Relaxed surfaces of LiNiVO4 (P4122)

Miller indices refer to the conventional cell with roughly a = 5.8 Å, c = 8.2 Å. A slab's termination, or an adsorbate's site, needn't be the most stable one. Unless it was free, the lattice is the bulk crystal's, which may come from another functional.

A (100) slab (16 Li, 16 Ni, 64 O and 16 V atoms), relaxed in r2SCAN+rVV10:
112
Lattice="8.1601 0 0 0 11.4998 0 0 0 26.0598" pbc="T T F"
O 1.761 1.441 7.315
O 2.378 4.301 7.32
O 1.761 7.191 7.315
O 2.378 10.051 7.32
Li 3.577 1.379 7.428
Li 3.577 7.128 7.428
O 4.223 0 8.628
O 4.266 2.81 8.597
O 4.223 5.75 8.628
O 4.266 8.56 8.597
O 8.045 0.078 8.735
V 0.904 1.455 8.695
O 8.016 2.894 8.702
V 3.207 4.299 8.666
O 8.045 5.828 8.735
V 0.904 7.205 8.695
O 8.016 8.644 8.702
V 3.207 10.048 8.666
Ni 6.158 2.866 8.918
Ni 6.158 8.616 8.918
Li 6.148 0 9.001
Li 6.148 5.75 9.001
O 2.071 4.281 10.047
O 2.071 10.031 10.047
Ni 4.07 1.375 10.114
O 2.063 1.465 10.066
Ni 0.063 4.374 10.07
Ni 4.07 7.125 10.114
O 2.063 7.215 10.066
Ni 0.063 10.124 10.07
O 6.089 1.46 10.248
O 6.15 4.293 10.23
O 6.089 7.21 10.248
O 6.15 10.043 10.23
O 0.03 2.865 11.539
Ni 2.056 2.879 11.545
O 4.078 2.885 11.536
O 0.03 8.615 11.539
Ni 2.056 8.629 11.545
O 4.078 8.635 11.536
Li 2.05 0.003 11.55
O 8.123 0.034 11.561
V 7.182 1.452 11.633
V 5.092 4.295 11.632
O 4.146 5.712 11.56
Li 2.05 5.753 11.55
O 8.123 5.784 11.561
V 7.182 7.202 11.633
V 5.092 10.045 11.632
O 4.146 11.462 11.56
Li 4.088 1.38 13.04
O 1.967 1.48 13.018
O 6.228 1.472 13.044
O 2.148 4.278 13.015
O 6.047 4.27 13.042
Li 0.008 4.37 13.02
Li 4.088 7.13 13.04
O 1.967 7.23 13.018
O 6.228 7.222 13.044
O 2.148 10.028 13.015
O 6.047 10.02 13.042
Li 0.008 10.12 13.02
V 1.012 1.455 14.428
V 3.102 4.298 14.427
V 1.012 7.205 14.428
V 3.102 10.047 14.427
O 0.066 0.038 14.5
O 4.111 2.885 14.521
Ni 6.136 2.871 14.515
O 8.158 2.865 14.524
O 4.043 5.716 14.498
Li 6.13 5.747 14.509
O 0.066 5.788 14.5
O 4.111 8.635 14.521
Ni 6.136 8.621 14.515
O 8.158 8.615 14.524
O 4.043 11.466 14.498
Li 6.13 11.497 14.509
O 2.07 1.456 15.83
O 2.009 4.29 15.812
O 2.07 7.206 15.83
O 2.009 10.04 15.812
Ni 8.15 4.375 15.946
Ni 8.15 10.125 15.946
Ni 4.143 1.376 15.99
O 6.151 1.469 16.013
O 6.143 4.285 15.994
Ni 4.143 7.126 15.99
O 6.151 7.218 16.013
O 6.143 10.035 15.994
Li 2.068 0 17.059
Ni 2.078 2.884 17.142
Li 2.068 5.75 17.059
Ni 2.078 8.634 17.142
O 3.965 5.672 17.325
O 3.965 11.422 17.325
O 0.143 0 17.432
V 7.287 1.451 17.394
O 3.936 2.856 17.357
V 4.984 4.294 17.364
O 0.143 5.75 17.432
V 7.287 7.201 17.394
O 3.936 8.606 17.357
V 4.984 10.044 17.364
O 0.186 2.94 17.463
O 0.186 8.69 17.463
Li 7.657 4.371 18.632
Li 7.657 10.121 18.632
O 6.458 1.449 18.74
O 5.841 4.309 18.745
O 6.458 7.198 18.74
O 5.841 10.059 18.745

A (100) slab with CO added as an adsorbate (1 C, 16 Li, 16 Ni, 65 O and 16 V atoms, net moment 2 μB), relaxed in r2SCAN+rVV10 with the first 78 atoms held:
114
Lattice="8.1601 0 0 0 11.4998 0 0 0 26.0598" pbc="T T F"
O 1.761 1.441 6.065
O 2.378 4.301 6.07
O 1.761 7.191 6.065
O 2.378 10.051 6.07
Li 3.577 1.379 6.178
Li 3.577 7.128 6.178
O 4.266 2.81 7.347
O 4.266 8.56 7.347
O 4.223 0 7.378
V 0.904 1.455 7.445
V 3.207 4.299 7.416
O 4.223 5.75 7.378
V 0.904 7.205 7.445
V 3.207 10.048 7.416
O 8.045 0.078 7.485
O 8.016 2.894 7.452
O 8.045 5.828 7.485
O 8.016 8.644 7.452
Ni 6.158 2.866 7.668
Ni 6.158 8.616 7.668
Li 6.148 0 7.751
Li 6.148 5.75 7.751
O 2.063 1.465 8.816
O 2.071 4.281 8.797
Ni 0.063 4.374 8.82
O 2.063 7.215 8.816
O 2.071 10.031 8.797
Ni 0.063 10.124 8.82
Ni 4.07 1.375 8.864
Ni 4.07 7.125 8.864
O 6.089 1.46 8.998
O 6.15 4.293 8.98
O 6.089 7.21 8.998
O 6.15 10.043 8.98
Li 2.05 0.003 10.3
O 8.123 0.034 10.311
O 0.03 2.865 10.289
Ni 2.056 2.879 10.295
O 4.078 2.885 10.286
O 4.146 5.712 10.31
Li 2.05 5.753 10.3
O 8.123 5.784 10.311
O 0.03 8.615 10.289
Ni 2.056 8.629 10.295
O 4.078 8.635 10.286
O 4.146 11.462 10.31
V 7.182 1.452 10.383
V 5.092 4.295 10.382
V 7.182 7.202 10.383
V 5.092 10.045 10.382
Li 4.088 1.38 11.79
O 1.967 1.48 11.768
O 6.228 1.472 11.794
O 2.148 4.278 11.765
O 6.047 4.27 11.792
Li 0.008 4.37 11.77
Li 4.088 7.13 11.79
O 1.967 7.23 11.768
O 6.228 7.222 11.794
O 2.148 10.028 11.765
O 6.047 10.02 11.792
Li 0.008 10.12 11.77
O 0.066 0.038 13.25
V 1.012 1.455 13.178
V 3.102 4.298 13.177
O 4.043 5.716 13.248
O 0.066 5.788 13.25
V 1.012 7.205 13.178
V 3.102 10.047 13.177
O 4.043 11.466 13.248
O 4.111 2.885 13.271
Ni 6.136 2.871 13.265
O 8.158 2.865 13.274
Li 6.13 5.747 13.259
O 4.111 8.635 13.271
Ni 6.136 8.621 13.265
O 8.158 8.615 13.274
Li 6.13 11.497 13.259
O 2.059 1.468 14.544
O 2.048 4.228 14.605
O 2.07 7.2 14.583
O 2.012 10.045 14.563
Ni 4.104 1.387 14.715
O 6.157 4.3 14.741
Ni 0.022 4.371 14.675
Ni 4.141 7.146 14.731
O 6.139 10.043 14.746
Ni 8.152 10.132 14.687
O 6.136 1.481 14.771
O 6.149 7.226 14.759
Li 2.059 0.058 15.792
Li 2.077 5.718 15.823
Ni 2.078 8.639 15.889
O 3.916 2.889 16.017
V 7.299 1.468 16.117
Ni 2.091 2.952 16.108
V 4.996 4.333 16.09
O 3.995 5.711 16.081
V 7.289 7.215 16.137
O 3.938 8.624 16.104
V 4.979 10.068 16.113
O 3.959 11.448 16.075
O 0.128 0.012 16.174
O 0.214 2.981 16.158
O 0.143 5.767 16.162
O 0.187 8.703 16.212
Li 7.659 4.408 17.355
Li 7.65 10.122 17.373
O 6.493 1.498 17.479
O 5.836 4.303 17.481
O 6.464 7.2 17.487
O 5.835 10.086 17.494
C 2.231 2.464 17.772
O 2.353 2.159 18.858

A (100) slab with CO added as an adsorbate (1 C, 16 Li, 16 Ni, 65 O and 16 V atoms, net moment 1.9 μB), relaxed in r2SCAN+rVV10 with the first 78 atoms held:
114
Lattice="8.1601 0 0 0 11.4998 0 0 0 26.0598" pbc="T T F"
O 1.761 1.441 6.065
O 2.378 4.301 6.07
O 1.761 7.191 6.065
O 2.378 10.051 6.07
Li 3.577 1.379 6.178
Li 3.577 7.128 6.178
O 4.266 2.81 7.347
O 4.266 8.56 7.347
O 4.223 0 7.378
V 0.904 1.455 7.445
V 3.207 4.299 7.416
O 4.223 5.75 7.378
V 0.904 7.205 7.445
V 3.207 10.048 7.416
O 8.045 0.078 7.485
O 8.016 2.894 7.452
O 8.045 5.828 7.485
O 8.016 8.644 7.452
Ni 6.158 2.866 7.668
Ni 6.158 8.616 7.668
Li 6.148 0 7.751
Li 6.148 5.75 7.751
O 2.063 1.465 8.816
O 2.071 4.281 8.797
Ni 0.063 4.374 8.82
O 2.063 7.215 8.816
O 2.071 10.031 8.797
Ni 0.063 10.124 8.82
Ni 4.07 1.375 8.864
Ni 4.07 7.125 8.864
O 6.089 1.46 8.998
O 6.15 4.293 8.98
O 6.089 7.21 8.998
O 6.15 10.043 8.98
Li 2.05 0.003 10.3
O 8.123 0.034 10.311
O 0.03 2.865 10.289
Ni 2.056 2.879 10.295
O 4.078 2.885 10.286
O 4.146 5.712 10.31
Li 2.05 5.753 10.3
O 8.123 5.784 10.311
O 0.03 8.615 10.289
Ni 2.056 8.629 10.295
O 4.078 8.635 10.286
O 4.146 11.462 10.31
V 7.182 1.452 10.383
V 5.092 4.295 10.382
V 7.182 7.202 10.383
V 5.092 10.045 10.382
Li 4.088 1.38 11.79
O 1.967 1.48 11.768
O 6.228 1.472 11.794
O 2.148 4.278 11.765
O 6.047 4.27 11.792
Li 0.008 4.37 11.77
Li 4.088 7.13 11.79
O 1.967 7.23 11.768
O 6.228 7.222 11.794
O 2.148 10.028 11.765
O 6.047 10.02 11.792
Li 0.008 10.12 11.77
O 0.066 0.038 13.25
V 1.012 1.455 13.178
V 3.102 4.298 13.177
O 4.043 5.716 13.248
O 0.066 5.788 13.25
V 1.012 7.205 13.178
V 3.102 10.047 13.177
O 4.043 11.466 13.248
O 4.111 2.885 13.271
Ni 6.136 2.871 13.265
O 8.158 2.865 13.274
Li 6.13 5.747 13.259
O 4.111 8.635 13.271
Ni 6.136 8.621 13.265
O 8.158 8.615 13.274
Li 6.13 11.497 13.259
O 2.068 1.418 14.587
O 2.006 4.293 14.565
O 2.082 7.208 14.583
O 2.059 9.959 14.581
Ni 0.049 10.139 14.625
Ni 4.137 1.364 14.723
O 6.138 4.261 14.732
Ni 8.142 4.37 14.699
Ni 4.104 7.11 14.692
O 6.156 1.447 14.761
O 6.145 7.22 14.756
O 6.2 10.038 14.767
Ni 1.328 8.535 15.748
Li 2.079 11.406 15.828
Ni 2.089 2.864 15.878
Li 2.022 5.796 15.895
O 3.953 5.624 16.004
O 3.978 11.385 16.043
V 7.312 1.409 16.126
O 3.944 2.809 16.118
V 4.976 4.253 16.091
V 5.074 10.093 16.119
O 0.199 2.897 16.183
O 0.021 5.698 16.221
O 0.147 11.44 16.181
V 7.112 7.113 16.289
O 4.189 8.459 16.29
O 8.14 8.384 16.949
Li 7.65 4.226 17.395
O 6.495 1.451 17.481
O 5.835 4.343 17.471
O 5.682 7.259 17.524
C 4.464 7.695 17.462
O 5.877 10.195 17.512
Li 7.723 10.162 17.533
O 3.573 7.525 18.246

A (100) slab (16 Li, 16 Ni, 64 O and 16 V atoms), relaxed in HSE06+D4 with the first 78 atoms held:
112
Lattice="8.1601 0 0 0 11.4998 0 0 0 26.0598" pbc="T T F"
O 1.761 1.441 6.065
O 2.378 4.301 6.07
O 1.761 7.191 6.065
O 2.378 10.051 6.07
Li 3.577 1.379 6.178
Li 3.577 7.128 6.178
O 4.266 2.81 7.347
O 4.266 8.56 7.347
O 4.223 0 7.378
V 0.904 1.455 7.445
V 3.207 4.299 7.416
O 4.223 5.75 7.378
V 0.904 7.205 7.445
V 3.207 10.048 7.416
O 8.045 0.078 7.485
O 8.016 2.894 7.452
O 8.045 5.828 7.485
O 8.016 8.644 7.452
Ni 6.158 2.866 7.668
Ni 6.158 8.616 7.668
Li 6.148 0 7.751
Li 6.148 5.75 7.751
O 2.063 1.465 8.816
O 2.071 4.281 8.797
Ni 0.063 4.374 8.82
O 2.063 7.215 8.816
O 2.071 10.031 8.797
Ni 0.063 10.124 8.82
Ni 4.07 1.375 8.864
Ni 4.07 7.125 8.864
O 6.089 1.46 8.998
O 6.15 4.293 8.98
O 6.089 7.21 8.998
O 6.15 10.043 8.98
Li 2.05 0.003 10.3
O 8.123 0.034 10.311
O 0.03 2.865 10.289
Ni 2.056 2.879 10.295
O 4.078 2.885 10.286
O 4.146 5.712 10.31
Li 2.05 5.753 10.3
O 8.123 5.784 10.311
O 0.03 8.615 10.289
Ni 2.056 8.629 10.295
O 4.078 8.635 10.286
O 4.146 11.462 10.31
V 7.182 1.452 10.383
V 5.092 4.295 10.382
V 7.182 7.202 10.383
V 5.092 10.045 10.382
Li 4.088 1.38 11.79
O 1.967 1.48 11.768
O 6.228 1.472 11.794
O 2.148 4.278 11.765
O 6.047 4.27 11.792
Li 0.008 4.37 11.77
Li 4.088 7.13 11.79
O 1.967 7.23 11.768
O 6.228 7.222 11.794
O 2.148 10.028 11.765
O 6.047 10.02 11.792
Li 0.008 10.12 11.77
O 0.066 0.038 13.25
V 1.012 1.455 13.178
V 3.102 4.298 13.177
O 4.043 5.716 13.248
O 0.066 5.788 13.25
V 1.012 7.205 13.178
V 3.102 10.047 13.177
O 4.043 11.466 13.248
O 4.111 2.885 13.271
Ni 6.136 2.871 13.265
O 8.158 2.865 13.274
Li 6.13 5.747 13.259
O 4.111 8.635 13.271
Ni 6.136 8.621 13.265
O 8.158 8.615 13.274
Li 6.13 11.497 13.259
O 2.029 4.291 14.543
O 2.029 10.041 14.543
O 2.047 1.455 14.563
O 2.047 7.204 14.563
Ni 8.141 4.377 14.709
Ni 8.141 10.127 14.709
Ni 4.162 1.37 14.765
O 6.18 1.461 14.798
O 6.122 4.291 14.771
Ni 4.162 7.12 14.765
O 6.18 7.211 14.798
O 6.122 10.041 14.771
Li 2.066 5.748 15.783
Li 2.066 11.498 15.783
Ni 2.078 2.883 15.898
Ni 2.078 8.633 15.898
O 3.943 2.864 16.124
V 4.976 4.294 16.129
O 3.948 5.644 16.093
O 3.943 8.614 16.124
V 4.976 10.044 16.129
O 3.948 11.394 16.093
O 0.156 0.012 16.206
V 7.302 1.449 16.166
O 0.187 2.934 16.238
O 0.156 5.762 16.206
V 7.302 7.199 16.166
O 0.187 8.684 16.238
Li 7.64 4.374 17.369
Li 7.64 10.124 17.369
O 6.486 1.444 17.497
O 5.828 4.314 17.493
O 6.486 7.193 17.497
O 5.828 10.064 17.493

A (100) slab with CO added as an adsorbate (1 C, 16 Li, 16 Ni, 65 O and 16 V atoms, net moment 2 μB), relaxed in HSE06+D4 with the first 78 atoms held:
114
Lattice="8.1601 0 0 0 11.4998 0 0 0 26.0598" pbc="T T F"
O 1.761 1.441 6.065
O 2.378 4.301 6.07
O 1.761 7.191 6.065
O 2.378 10.051 6.07
Li 3.577 1.379 6.178
Li 3.577 7.128 6.178
O 4.266 2.81 7.347
O 4.266 8.56 7.347
O 4.223 0 7.378
V 0.904 1.455 7.445
V 3.207 4.299 7.416
O 4.223 5.75 7.378
V 0.904 7.205 7.445
V 3.207 10.048 7.416
O 8.045 0.078 7.485
O 8.016 2.894 7.452
O 8.045 5.828 7.485
O 8.016 8.644 7.452
Ni 6.158 2.866 7.668
Ni 6.158 8.616 7.668
Li 6.148 0 7.751
Li 6.148 5.75 7.751
O 2.063 1.465 8.816
O 2.071 4.281 8.797
Ni 0.063 4.374 8.82
O 2.063 7.215 8.816
O 2.071 10.031 8.797
Ni 0.063 10.124 8.82
Ni 4.07 1.375 8.864
Ni 4.07 7.125 8.864
O 6.089 1.46 8.998
O 6.15 4.293 8.98
O 6.089 7.21 8.998
O 6.15 10.043 8.98
Li 2.05 0.003 10.3
O 8.123 0.034 10.311
O 0.03 2.865 10.289
Ni 2.056 2.879 10.295
O 4.078 2.885 10.286
O 4.146 5.712 10.31
Li 2.05 5.753 10.3
O 8.123 5.784 10.311
O 0.03 8.615 10.289
Ni 2.056 8.629 10.295
O 4.078 8.635 10.286
O 4.146 11.462 10.31
V 7.182 1.452 10.383
V 5.092 4.295 10.382
V 7.182 7.202 10.383
V 5.092 10.045 10.382
Li 4.088 1.38 11.79
O 1.967 1.48 11.768
O 6.228 1.472 11.794
O 2.148 4.278 11.765
O 6.047 4.27 11.792
Li 0.008 4.37 11.77
Li 4.088 7.13 11.79
O 1.967 7.23 11.768
O 6.228 7.222 11.794
O 2.148 10.028 11.765
O 6.047 10.02 11.792
Li 0.008 10.12 11.77
O 0.066 0.038 13.25
V 1.012 1.455 13.178
V 3.102 4.298 13.177
O 4.043 5.716 13.248
O 0.066 5.788 13.25
V 1.012 7.205 13.178
V 3.102 10.047 13.177
O 4.043 11.466 13.248
O 4.111 2.885 13.271
Ni 6.136 2.871 13.265
O 8.158 2.865 13.274
Li 6.13 5.747 13.259
O 4.111 8.635 13.271
Ni 6.136 8.621 13.265
O 8.158 8.615 13.274
Li 6.13 11.497 13.259
O 2.044 1.451 14.523
O 2.029 10.043 14.542
O 2.062 4.231 14.588
O 2.05 7.204 14.564
Ni 4.125 1.388 14.738
Ni 0.015 4.367 14.689
Ni 8.142 10.14 14.698
O 6.168 1.477 14.806
O 6.139 4.319 14.761
Ni 4.159 7.145 14.755
O 6.178 7.224 14.797
O 6.115 10.055 14.776
Li 2.054 0.038 15.744
Li 2.075 5.734 15.778
Ni 2.076 8.641 15.896
O 3.949 2.912 16.046
V 7.312 1.477 16.145
Ni 2.103 2.955 16.099
V 4.995 4.344 16.103
O 3.967 5.688 16.1
O 3.943 8.641 16.122
V 4.967 10.076 16.129
O 3.934 11.429 16.102
O 0.151 0.036 16.202
O 0.207 2.974 16.198
O 0.162 5.785 16.189
V 7.306 7.216 16.16
O 0.186 8.703 16.237
Li 7.638 4.413 17.332
Li 7.628 10.139 17.352
O 6.515 1.494 17.491
O 5.828 4.324 17.48
O 6.494 7.201 17.497
O 5.817 10.097 17.496
C 2.338 2.227 17.782
O 2.572 1.818 18.798
